Relaxed structures from a DFT study of Rh on C's site in C (Fd-3m)

They can include metastable forms and reference structures, such as a clean host or a free molecule. Learned potentials proposed many of the starting structures, and made any amorphous part.

A periodic cell (C255Rh, charge +1), relaxed in HSE06:
256
Lattice="-7.0907 7.0907 7.0907 7.0907 -7.0907 7.0907 7.0907 7.0907 -7.0907" pbc="T T T"
C 6.201 6.203 -6.2
C 7.086 5.321 -5.317
C 5.317 7.09 -5.315
C 6.202 4.432 -4.431
C 4.431 6.204 -4.429
C 3.548 3.546 -3.544
C 7.087 3.546 -3.546
C 5.317 5.318 -3.545
C 3.549 7.095 -3.544
C 2.665 2.662 -2.656
C 4.433 4.432 -2.659
C 7.972 4.433 -2.662
C 2.667 6.213 -2.658
C 6.203 6.204 -2.661
C 4.433 7.979 -2.66
C 3.548 1.774 -1.772
C 7.087 1.772 -1.772
C 5.318 3.542 -1.776
C 8.858 3.546 -1.772
C 1.788 3.553 -1.764
C 3.549 5.321 -1.773
C 7.09 5.315 -1.777
C 1.775 7.095 -1.773
C 5.318 7.09 -1.776
C 3.544 8.864 -1.776
C 10.595 1.761 -1.732
C 2.663 0.889 -0.885
C 6.202 0.887 -0.886
C 9.716 0.879 -0.852
C 0.919 2.667 -0.852
C 4.433 2.659 -0.886
C 7.972 2.656 -0.885
C 2.668 4.437 -0.881
C 6.205 4.423 -0.895
C 0.891 6.214 -0.881
C 4.434 6.203 -0.89
C 2.657 7.98 -0.89
C 0 0 0.005
C 3.545 0.005 -0.003
C 7.086 0 0.003
C 10.627 -0.008 0.016
C 1.788 1.775 0.016
C 5.317 1.773 0
C 8.847 1.771 0.016
C 3.549 3.545 0.003
C 7.09 3.541 -0.003
C 0.008 3.554 0.016
C 1.776 5.322 0.004
C 5.32 5.302 -0.016
C -0.001 7.095 0.003
C 3.545 7.091 -0.004
C 1.756 8.866 -0.016
C 2.653 -0.877 0.881
C 6.201 -0.882 0.885
C 9.744 -0.892 0.896
C 0.887 0.889 0.891
C 4.431 0.888 0.887
C 7.968 0.886 0.896
C 11.519 0.884 0.894
C -0.884 2.662 0.894
C 2.667 2.66 0.896
C 6.203 2.657 0.887
C 9.748 2.656 0.891
C 0.891 4.437 0.896
C 4.434 4.427 0.885
C 7.982 4.422 0.881
C -0.886 6.213 0.896
C 2.661 6.207 0.889
C 6.212 6.171 0.853
C 0.881 7.98 0.885
C 4.433 7.979 0.873
C 2.625 9.758 0.853
C 0.876 11.528 0.881
C 5.329 7.05 1.732
C 3.504 8.875 1.732
C 3.537 -1.757 1.765
C 7.09 -1.768 1.773
C 10.636 -1.775 1.777
C 1.769 0.005 1.773
C 5.317 0.003 1.772
C 8.86 0 1.777
C 0 1.774 1.776
C 3.549 1.774 1.777
C 7.086 1.772 1.777
C 10.635 1.772 1.776
C -1.772 3.546 1.776
C 1.775 3.545 1.777
C 5.318 3.542 1.772
C 8.866 3.541 1.773
C -0.001 5.321 1.778
C 3.545 5.314 1.773
C 7.098 5.302 1.765
C -1.772 7.095 1.777
C 1.768 7.091 1.773
C -0.004 8.864 1.772
C -1.774 10.632 1.777
C 1.756 10.644 1.765
C 9.753 -2.657 2.662
C 2.625 -2.625 2.651
C 6.202 -2.645 2.661
C 0.877 -0.877 2.659
C 4.429 -0.879 2.657
C 7.978 -0.882 2.662
C -0.889 0.888 2.661
C 2.658 0.888 2.66
C 6.202 0.888 2.661
C 9.749 0.887 2.661
C -2.658 2.657 2.661
C 0.886 2.659 2.661
C 4.433 2.658 2.661
C 7.977 2.657 2.66
C -0.887 4.432 2.661
C 2.657 4.427 2.662
C 6.206 4.425 2.657
C -2.657 6.204 2.66
C 0.881 6.203 2.662
C 4.433 6.19 2.661
C -0.888 7.979 2.661
C 2.644 7.979 2.661
C -2.658 9.748 2.661
C 0.879 9.752 2.657
C 3.504 -3.504 3.534
C 1.756 -1.757 3.543
C 5.317 -1.763 3.546
C 8.879 -1.757 3.548
C -0.004 0.004 3.545
C 3.544 0.003 3.545
C 7.091 0.003 3.547
C -1.773 1.773 3.546
C 1.772 1.773 3.546
C 5.317 1.773 3.546
C 8.863 1.773 3.546
C -3.542 3.542 3.545
C -0.004 3.542 3.546
C 3.544 3.542 3.547
C 7.091 3.542 3.545
C -1.773 5.318 3.546
C 1.756 5.302 3.548
C 5.317 5.309 3.546
C -3.543 7.09 3.545
C -0.004 7.09 3.547
C -1.773 8.863 3.546
C 1.763 8.863 3.546
C 7.131 -3.504 3.557
C 3.504 7.05 3.557
C 4.433 -2.645 4.43
C 8.01 -2.625 4.44
C 2.657 -0.882 4.429
C 6.206 -0.879 4.435
C 0.886 0.887 4.43
C 4.433 0.888 4.43
C 7.977 0.888 4.432
C -0.889 2.657 4.431
C 2.658 2.657 4.432
C 6.202 2.658 4.43
C 9.749 2.659 4.43
C -2.659 4.432 4.43
C 0.877 4.423 4.433
C 4.429 4.425 4.435
C 7.978 4.427 4.429
C -4.428 6.203 4.429
C -0.889 6.204 4.432
C 2.625 6.171 4.44
C 6.202 6.19 4.43
C -2.658 7.979 4.43
C 0.879 7.975 4.435
C -0.888 9.748 4.43
C 2.644 9.748 4.43
C 6.362 -4.273 4.591
C 4.272 7.818 4.591
C 3.545 -1.768 5.318
C 7.098 -1.757 5.326
C 1.775 0 5.314
C 5.318 0.003 5.319
C 0 1.772 5.315
C 3.549 1.772 5.314
C 7.086 1.774 5.315
C -1.774 3.546 5.315
C 1.769 3.541 5.318
C 5.317 3.542 5.319
C 8.86 3.545 5.314
C -3.545 5.321 5.314
C -0.005 5.315 5.318
C 3.537 5.302 5.326
C 7.09 5.314 5.318
C -5.314 7.091 5.318
C -1.774 7.095 5.314
C 1.756 7.083 5.326
C 7.131 -5.306 5.359
C 5.329 -3.504 5.359
C 5.306 7.05 5.359
C 6.202 -6.202 6.219
C 4.433 -4.434 6.219
C 2.661 -2.661 6.202
C 6.212 -2.625 6.238
C 0.891 -0.891 6.195
C 4.434 -0.882 6.206
C -0.884 0.884 6.198
C 2.667 0.886 6.196
C 6.203 0.888 6.205
C -2.662 2.662 6.198
C 0.887 2.656 6.2
C 4.431 2.657 6.205
C 7.968 2.66 6.196
C -4.437 4.437 6.195
C -0.89 4.433 6.2
C 2.653 4.422 6.21
C 6.201 4.427 6.206
C -2.66 6.213 6.196
C 0.876 6.199 6.21
C 4.423 6.171 6.238
C 5.317 -5.318 7.1
C 3.545 -3.545 7.095
C 1.776 -1.776 7.087
C 5.32 -1.757 7.107
C 0.008 -0.008 7.075
C 3.549 0 7.088
C -1.773 1.773 7.082
C 1.788 1.771 7.075
C 5.317 1.773 7.091
C 0 3.546 7.087
C 3.545 3.541 7.094
C 7.086 3.545 7.088
C -3.554 3.553 7.075
C -5.322 5.322 7.087
C -1.775 5.334 7.075
C 1.768 5.314 7.095
C 5.315 5.302 7.107
C 0.919 0.878 7.944
C -2.667 4.465 7.944
C 4.434 -2.657 7.982
C 2.668 -0.891 7.972
C 4.433 0.887 7.977
C -0.889 2.657 7.963
C 2.663 2.656 7.976
C 6.202 2.659 7.977
C 0.884 4.43 7.98
C 4.43 4.423 7.986
C 0.04 1.761 8.823
C -1.785 3.586 8.823
C 3.549 -1.775 8.864
C 1.788 -0.008 8.856
C 3.548 1.772 8.863
C 1.777 3.546 8.864
C -0.728 0.728 9.591
C -2.818 2.818 9.591
C 2.667 -2.668 9.749
C 0.919 -0.92 9.742
C 2.665 0.884 9.747
C 0.9 2.657 9.752
C 1.788 -1.788 10.634
C 0.04 -0.041 10.625
Rh -1.773 1.773 10.636
C 1.782 1.773 10.636
C 0.9 0.888 11.521
C 0.884 -0.884 13.293

A periodic cell (C255Rh, net moment 1 μB), relaxed in HSE06:
256
Lattice="-7.0907 7.0907 7.0907 7.0907 -7.0907 7.0907 7.0907 7.0907 -7.0907" pbc="T T T"
C 6.207 6.201 -6.19
C 7.091 5.317 -5.312
C 5.32 7.088 -5.31
C 6.201 4.429 -4.426
C 4.43 6.201 -4.426
C 3.545 3.542 -3.54
C 7.083 3.55 -3.545
C 5.316 5.318 -3.542
C 3.545 7.089 -3.543
C 2.662 2.659 -2.656
C 6.201 2.659 -2.658
C 9.7 2.708 -2.664
C 4.431 4.431 -2.657
C 7.962 4.447 -2.659
C 2.659 6.204 -2.658
C 6.201 6.208 -2.657
C 4.433 7.975 -2.658
C 2.669 9.739 -2.66
C 3.547 1.772 -1.771
C 7.087 1.774 -1.773
C 10.577 1.831 -1.794
C 5.317 3.546 -1.772
C 1.786 3.558 -1.77
C 8.836 3.572 -1.776
C 3.548 5.321 -1.772
C 7.083 5.326 -1.773
C 5.317 7.091 -1.773
C 3.55 8.859 -1.774
C 1.79 10.618 -1.776
C 2.665 0.888 -0.883
C 0.914 2.685 -0.881
C 4.433 2.659 -0.886
C 7.971 2.663 -0.889
C 2.666 4.438 -0.886
C 6.202 4.433 -0.887
C 4.432 6.206 -0.887
C 2.658 7.976 -0.889
C 6.203 7.976 -0.887
C 0.044 0.006 0.044
C 3.548 0.002 0
C 7.089 0 0
C 10.609 -0.018 0.037
C 1.787 1.778 0.009
C 5.319 1.77 -0.003
C 8.86 1.772 -0.001
C 3.549 3.548 0
C 7.089 3.544 -0.003
C 0.006 3.556 0.006
C 1.774 5.321 -0.002
C 5.318 5.318 -0.001
C 3.544 7.091 -0.004
C 1.768 8.862 -0.007
C 0.001 10.63 0.001
C 2.664 -0.883 0.889
C 6.203 -0.885 0.885
C 9.723 -0.892 0.915
C 0.921 0.887 0.921
C 4.434 0.887 0.887
C 7.974 0.884 0.887
C 11.526 0.882 0.898
C -0.881 2.685 0.915
C 2.667 2.663 0.891
C 6.204 2.652 0.88
C 9.752 2.656 0.884
C 0.89 4.438 0.89
C 4.433 4.431 0.884
C 7.98 4.428 0.88
C 2.655 6.207 0.881
C 6.205 6.203 0.883
C 0.871 7.976 0.871
C 4.428 7.98 0.879
C 2.653 9.756 0.874
C 0.885 11.523 0.885
C 1.746 7.094 1.746
C 3.534 8.875 1.75
C 3.546 -1.766 1.768
C 7.088 -1.771 1.774
C 10.631 -1.782 1.787
C 1.79 0.003 1.791
C 5.319 0.001 1.772
C 8.851 -0.003 1.786
C 0.009 1.778 1.787
C 3.55 1.773 1.776
C 7.091 1.769 1.77
C 10.638 1.771 1.776
C 1.776 3.548 1.776
C 5.32 3.532 1.76
C 8.867 3.542 1.77
C -1.77 3.558 1.786
C -0.002 5.321 1.774
C 3.545 5.319 1.77
C 7.097 5.312 1.762
C 5.316 7.092 1.767
C -0.008 8.862 1.768
C -1.776 10.618 1.791
C 1.768 10.64 1.768
C 6.209 4.403 2.633
C 4.431 6.209 2.65
C 2.609 7.982 2.61
C 6.199 7.977 2.65
C 6.202 -2.653 2.655
C 9.746 -2.664 2.667
C 2.653 -2.646 2.653
C 0.888 -0.883 2.664
C 4.432 -0.884 2.659
C 7.97 -0.886 2.666
C -0.884 0.888 2.665
C 2.669 0.887 2.669
C 6.204 0.885 2.659
C 9.749 0.883 2.662
C -2.656 2.659 2.662
C 0.891 2.663 2.667
C 4.434 2.656 2.658
C 7.982 2.651 2.655
C -0.887 4.438 2.666
C 2.661 4.434 2.662
C -2.658 6.204 2.659
C 0.88 6.207 2.655
C -0.89 7.976 2.659
C -2.66 9.739 2.669
C 0.873 9.756 2.653
C 3.534 -3.523 3.534
C 7.089 -3.543 3.546
C 1.768 -1.766 3.546
C 5.317 -1.769 3.544
C 8.861 -1.773 3.549
C 0 0.002 3.549
C 7.087 -0.001 3.548
C -1.772 1.772 3.548
C 5.319 1.77 3.545
C 8.867 1.768 3.545
C -3.541 3.542 3.545
C 0 3.548 3.549
C 3.547 3.542 3.547
C 7.099 3.531 3.54
C -1.772 5.321 3.548
C 1.77 5.319 3.546
C 5.336 5.281 3.519
C -3.543 7.089 3.545
C -0.004 7.091 3.544
C 3.487 7.111 3.487
C 1.749 8.875 3.534
C 3.55 0.002 3.55
C 1.776 1.773 3.55
C -1.775 8.859 3.55
C 4.188 8.221 4.188
C 6.355 6.053 4.323
C 6.199 -4.423 4.432
C 4.428 -2.652 4.428
C 7.978 -2.656 4.434
C 2.658 -0.884 4.433
C 6.203 -0.885 4.432
C 0.886 0.887 4.434
C 4.433 0.885 4.433
C 7.977 0.884 4.431
C -0.886 2.659 4.433
C 2.658 2.656 4.435
C 6.207 2.653 4.43
C -2.657 4.431 4.431
C 0.883 4.431 4.434
C 4.436 4.42 4.436
C 8.012 4.397 4.431
C -4.426 6.201 4.43
C -0.888 6.206 4.432
C 2.649 6.209 4.432
C -2.658 7.975 4.433
C 0.878 7.98 4.428
Rh 5.241 7.167 5.242
C 7.127 -5.291 5.336
C 5.316 -3.54 5.317
C 3.544 -1.769 5.317
C 7.09 -1.771 5.318
C 1.772 0.001 5.319
C 5.317 0 5.317
C 8.863 -0.001 5.317
C -0.003 1.77 5.319
C 3.545 1.77 5.32
C 7.091 1.769 5.316
C -1.772 3.546 5.317
C 1.76 3.532 5.321
C 5.32 3.537 5.321
C -3.542 5.318 5.316
C -0.002 5.318 5.318
C 3.518 5.281 5.336
C 7.135 5.274 5.311
C -5.31 7.088 5.321
C -1.773 7.091 5.317
C 1.767 7.092 5.317
C 4.431 -4.423 6.2
C 2.655 -2.653 6.202
C 6.205 -2.656 6.206
C 0.885 -0.885 6.204
C 4.432 -0.885 6.203
C 7.975 -0.886 6.203
C 2.659 0.885 6.205
C 6.201 0.884 6.201
C -2.658 2.659 6.201
C 0.879 2.652 6.204
C 4.43 2.653 6.207
C 7.979 2.653 6.201
C -4.427 4.429 6.201
C -0.887 4.433 6.203
C 2.632 4.403 6.21
C 6.207 4.417 6.207
C -6.19 6.201 6.207
C -2.657 6.208 6.201
C 0.882 6.203 6.206
C -0.888 7.976 6.203
C 2.649 7.977 6.2
C 6.355 -6.096 6.355
C 4.323 6.053 6.356
C 5.336 -5.291 7.127
C 3.545 -3.543 7.09
C 1.774 -1.771 7.088
C 5.318 -1.771 7.09
C -0.001 0 7.089
C 3.548 -0.001 7.088
C 7.083 0 7.083
C -1.774 1.774 7.087
C 1.77 1.769 7.091
C 5.316 1.769 7.091
C -3.545 3.55 7.083
C -0.003 3.544 7.089
C 3.54 3.531 7.1
C -5.312 5.317 7.092
C -1.773 5.326 7.083
C 1.761 5.312 7.097
C 5.311 5.274 7.135
C 4.433 -2.656 7.978
C 2.666 -0.886 7.97
C 6.202 -0.886 7.976
C 0.887 0.884 7.974
C 4.431 0.884 7.977
C -0.889 2.663 7.971
C 2.655 2.651 7.982
C 6.201 2.653 7.979
C -2.659 4.447 7.962
C 0.88 4.428 7.981
C 4.43 4.397 8.012
C -1.776 3.572 8.837
C 3.549 -1.773 8.861
C 1.786 -0.003 8.851
C 5.317 -0.001 8.863
C -0.001 1.772 8.861
C 3.545 1.768 8.867
C 1.769 3.542 8.867
C 2.667 -2.664 9.746
C 0.914 -0.892 9.724
C 2.662 0.883 9.749
C -2.664 2.708 9.7
C 0.884 2.656 9.752
C 1.787 -1.782 10.631
C 0.036 -0.018 10.609
C -1.794 1.831 10.578
C 1.775 1.771 10.638
C 0.898 0.882 11.527

A periodic cell (C255Rh, charge -1, net moment 2 μB), relaxed in r2SCAN:
256
Lattice="-7.1201 7.1201 7.1201 7.1201 -7.1201 7.1201 7.1201 7.1201 -7.1201" pbc="T T T"
C 6.227 6.23 -6.227
C 7.112 5.345 -5.34
C 5.338 7.121 -5.338
C 6.227 4.45 -4.45
C 9.745 4.493 -4.451
C 4.45 6.23 -4.449
C 3.561 3.56 -3.559
C 10.63 3.605 -3.583
C 5.339 5.34 -3.561
C 3.564 7.125 -3.559
C 2.675 2.671 -2.667
C 4.451 4.449 -2.671
C 8.004 4.453 -2.674
C 2.679 6.24 -2.671
C 6.228 6.23 -2.672
C 4.451 8.012 -2.671
C 3.562 1.78 -1.779
C 10.652 1.766 -1.752
C 1.797 3.567 -1.768
C 5.341 3.553 -1.787
C 8.897 3.559 -1.782
C 3.565 5.343 -1.78
C 7.119 5.336 -1.786
C 1.782 7.125 -1.78
C 5.34 7.119 -1.782
C 3.559 8.9 -1.782
C 2.675 0.892 -0.886
C 6.229 0.89 -0.89
C 9.764 0.889 -0.864
C 4.452 2.668 -0.89
C 8.007 2.667 -0.889
C 6.229 4.436 -0.903
C 2.679 4.454 -0.884
C 0.894 6.24 -0.884
C 4.452 6.226 -0.895
C 8.014 6.225 -0.899
C 2.666 8.012 -0.895
C 6.231 8.007 -0.895
C 4.446 9.791 -0.895
C 2.664 11.574 -0.899
C 0.933 2.671 -0.845
C -0.002 0.003 0.003
C 3.56 0.005 -0.003
C 7.116 0 0.003
C 10.674 -0.006 0.011
C 1.803 1.785 0.025
C 5.34 1.779 0
C 8.887 1.776 0.013
C 0.01 3.57 0.021
C 3.566 3.559 0.005
C 7.12 3.553 -0.005
C 1.784 5.344 0.005
C 5.344 5.315 -0.024
C -0.001 7.126 0.005
C 3.561 7.121 -0.003
C 7.127 7.108 -0.017
C 1.755 8.905 -0.024
C 5.337 8.897 -0.004
C 3.548 10.687 -0.017
C 6.23 6.185 0.847
C 2.624 9.791 0.847
C 2.664 -0.88 0.886
C 6.227 -0.887 0.889
C 9.786 -0.894 0.896
C 0.893 0.894 0.896
C 4.451 0.891 0.891
C 8.002 0.89 0.897
C 11.569 0.889 0.894
C -0.887 2.673 0.897
C 2.683 2.669 0.904
C 6.23 2.667 0.89
C 9.789 2.667 0.893
C 4.453 4.444 0.887
C 8.015 4.439 0.885
C 0.895 4.455 0.902
C -0.891 6.244 0.904
C 2.672 6.232 0.892
C 0.884 8.014 0.887
C 4.449 8.01 0.881
C 0.878 11.575 0.885
C 5.363 7.07 1.735
C 3.509 8.924 1.735
C 3.548 -1.763 1.773
C 7.116 -1.781 1.784
C 10.679 -1.783 1.784
C 1.775 0.006 1.781
C 5.339 0.001 1.781
C 8.897 0 1.784
C 0 1.782 1.784
C 3.566 1.781 1.787
C 7.116 1.778 1.783
C 10.68 1.778 1.782
C -1.778 3.56 1.784
C 1.784 3.561 1.788
C 5.342 3.557 1.78
C 8.904 3.553 1.78
C 0 5.345 1.788
C 3.562 5.337 1.781
C 7.13 5.32 1.77
C -1.779 7.127 1.787
C 1.777 7.123 1.781
C -0.004 8.902 1.78
C -1.782 10.677 1.783
C 1.759 10.69 1.77
C 6.409 7.796 2.491
C 4.236 9.969 2.491
C 6.223 -2.664 2.677
C 9.792 -2.669 2.673
C 0.876 -0.877 2.671
C 4.446 -0.885 2.669
C 8.011 -0.887 2.673
C -0.893 0.893 2.672
C 2.67 0.892 2.672
C 6.228 0.89 2.671
C 9.79 0.89 2.671
C -2.667 2.667 2.672
C 0.89 2.67 2.673
C 4.453 2.668 2.673
C 8.01 2.667 2.67
C 2.669 4.447 2.673
C 6.233 4.443 2.667
C -0.89 4.45 2.673
C -2.668 6.23 2.672
C 0.886 6.23 2.673
C 4.454 6.22 2.667
C 8.053 6.185 2.669
C -0.892 8.013 2.673
C 2.66 8.014 2.667
C -2.67 9.789 2.671
C 0.883 9.793 2.667
C 7.164 7.07 3.537
C 7.159 -3.521 3.591
C 1.755 -1.756 3.555
C 5.337 -1.776 3.563
C 8.917 -1.762 3.565
C -0.007 0.007 3.559
C 3.559 0.002 3.56
C 7.119 0.001 3.561
C -1.78 1.78 3.56
C 1.78 1.781 3.561
C 5.34 1.78 3.56
C 8.9 1.779 3.559
C -3.554 3.553 3.559
C -0.004 3.557 3.562
C 3.56 3.558 3.562
C 7.12 3.557 3.558
C -1.78 5.34 3.561
C 1.767 5.327 3.564
C 5.341 5.334 3.559
C -3.558 7.119 3.56
C -0.002 7.121 3.562
C 3.532 7.092 3.574
C -1.78 8.9 3.56
C 1.774 8.901 3.559
C -0.004 10.68 3.558
C 2.666 -0.885 4.448
C 0.888 0.891 4.449
C 4.451 0.891 4.449
C 8.009 0.891 4.449
C -0.892 2.669 4.45
C 6.227 2.668 4.447
C 9.79 2.668 4.448
C -2.669 4.449 4.449
C 8.013 4.444 4.446
C -4.445 6.226 4.448
C 6.232 6.22 4.446
C -2.669 8.012 4.449
C -0.892 9.787 4.447
C 2.66 9.793 4.446
C 4.449 -2.661 4.451
C 8.045 -2.635 4.457
C 6.231 -0.885 4.454
C 2.67 2.669 4.45
C 0.882 4.443 4.45
C 4.449 4.446 4.451
C -0.891 6.23 4.45
C 2.644 6.204 4.451
C 0.886 8.009 4.451
C 4.328 7.889 4.572
C 6.408 -4.272 4.664
C 3.561 -1.777 5.339
C 1.782 0.001 5.335
C 5.34 0.002 5.341
C -0.001 1.779 5.339
C 3.564 1.779 5.336
C 7.113 1.781 5.334
C -1.781 3.56 5.339
C 1.777 3.556 5.341
C 5.338 3.558 5.34
C 8.895 3.559 5.334
C -3.56 5.343 5.335
C -0.004 5.337 5.341
C 3.554 5.329 5.346
C 7.119 5.337 5.338
C -5.337 7.121 5.339
C -1.781 7.125 5.336
C 1.769 7.114 5.346
C -0.002 8.898 5.34
C 7.164 -5.317 5.391
C 5.363 -3.516 5.391
C 7.127 -1.763 5.352
C 5.326 7.092 5.368
C 6.232 -6.226 6.24
C 4.454 -4.447 6.24
C 2.672 -2.672 6.228
C 4.452 -0.885 6.234
C 2.68 0.891 6.22
C 6.228 0.892 6.23
C 0.891 2.667 6.227
C 4.45 2.669 6.23
C 7.996 2.669 6.217
C 2.666 4.444 6.234
C 6.227 4.447 6.231
C -0.893 4.451 6.228
C -2.67 6.24 6.22
C 0.883 6.226 6.234
C 6.23 -2.627 6.275
C 4.449 6.204 6.256
C 5.341 -5.339 7.126
C 3.562 -3.561 7.123
C 1.784 -1.785 7.116
C 5.344 -1.756 7.145
C 3.565 0.001 7.118
C 1.798 1.775 7.102
C 5.339 1.781 7.12
C -0.004 3.556 7.121
C 3.559 3.556 7.123
C 7.112 3.561 7.116
C -5.345 5.344 7.116
C 1.776 5.336 7.124
C 5.336 5.327 7.133
C -1.786 5.358 7.102
C 4.453 -2.667 8.016
C 2.679 -0.895 8.006
C 0.925 0.884 7.975
C 4.451 0.891 8.011
C -0.897 2.664 8.004
C 2.672 2.667 8.009
C 6.227 2.67 8.01
C 0.886 4.446 8.014
C 4.45 4.443 8.018
C -2.677 4.485 7.975
C 3.566 -1.784 8.901
C 1.797 -0.012 8.893
C 0.039 1.749 8.861
C 3.561 1.779 8.901
C -1.811 3.599 8.861
C 1.779 3.556 8.904
C 2.683 -2.684 9.791
C 2.675 0.887 9.789
C 0.895 2.664 9.797
Rh -1.734 1.826 10.634
C 1.803 -1.805 10.676
C 1.784 1.777 10.683
C 0.899 0.89 11.571
C 0.888 -0.888 13.348
